Relaxed structures from a DFT study of a free-standing 0.72 nm thick (100) film of Cu (Fm-3m); 4 atomic layers, with 7.8 F atoms/nm² adsorbed in an ordered layer on the top face

They can include metastable forms, forms that only their symmetry keeps from distorting, and reference structures, such as a clean host or a free molecule. Many lattices were held, and may come from another functional.

A film (8 Cu and 1 F atoms), relaxed in PBEsol:
9
Lattice="2.5284 2.5284 0 -2.5284 2.5284 0 0 0 20.4" pbc="T T F"
Cu -1.256 1.268 7.465
Cu -1.256 3.797 7.47
Cu -2.516 2.536 9.193
Cu 0.011 2.537 9.193
Cu -1.249 1.277 10.995
Cu 1.278 1.279 10.99
Cu 0.018 2.541 12.749
Cu 0.014 0.015 12.756
F -1.229 3.773 14.003

A film (8 Cu and 1 F atoms), relaxed in PBEsol:
9
Lattice="2.5284 2.5284 0 -2.5284 2.5284 0 0 0 20.4" pbc="T T F"
Cu -1.253 1.28 7.517
Cu 1.275 1.276 7.52
Cu 0.004 0.012 9.246
Cu 0.02 2.541 9.246
Cu -1.249 1.284 11.048
Cu -1.25 3.795 11.046
Cu -2.495 2.556 12.804
Cu 0.002 2.555 12.808
F 1.29 1.617 14.09

A film (8 Cu and 1 F atoms), relaxed in PBEsol:
9
Lattice="2.5284 2.5284 0 -2.5284 2.5284 0 0 0 20.4" pbc="T T F"
Cu -1.265 1.271 7.555
Cu 1.263 1.263 7.556
Cu 0.008 2.532 9.281
Cu 2.511 2.532 9.281
Cu -1.275 1.286 11.077
Cu -1.274 3.78 11.078
Cu 0.013 0.021 12.833
Cu -0.04 2.55 12.832
F 1.25 2.102 14.22

A film (8 Cu and 1 F atoms), relaxed in PBEsol:
9
Lattice="2.5284 2.5284 0 -2.5284 2.5284 0 0 0 20.4" pbc="T T F"
Cu -1.259 1.268 7.5
Cu -1.258 3.797 7.506
Cu 0.009 0.011 9.228
Cu 0.007 2.535 9.227
Cu -1.259 1.28 11.029
Cu 1.277 1.282 11.024
Cu 0 0.009 12.783
Cu 0.004 2.551 12.789
F 1.14 1.233 14.043

A film (8 Cu and 1 F atoms), relaxed in PBEsol:
9
Lattice="2.5284 2.5284 0 -2.5284 2.5284 0 0 0 20.4" pbc="T T F"
Cu -1.268 1.409 7.592
Cu 1.251 1.409 7.592
Cu -0.008 0.131 9.318
Cu -0.008 2.687 9.318
Cu -1.251 1.409 11.117
Cu 1.241 1.409 11.116
Cu -0.012 0.173 12.873
Cu -0.012 2.645 12.873
F 0.202 3.937 14.291

A film (8 Cu and 1 F atoms), relaxed in r2SCAN:
9
Lattice="2.5284 2.5284 0 -2.5284 2.5284 0 0 0 20.4" pbc="T T F"
Cu -1.266 1.409 7.566
Cu 1.256 1.409 7.566
Cu -0.005 0.132 9.305
Cu -0.005 2.686 9.305
Cu -1.253 1.409 11.122
Cu 1.242 1.409 11.122
Cu -0.017 0.179 12.898
Cu -0.017 2.639 12.898
F 0.2 3.937 14.31
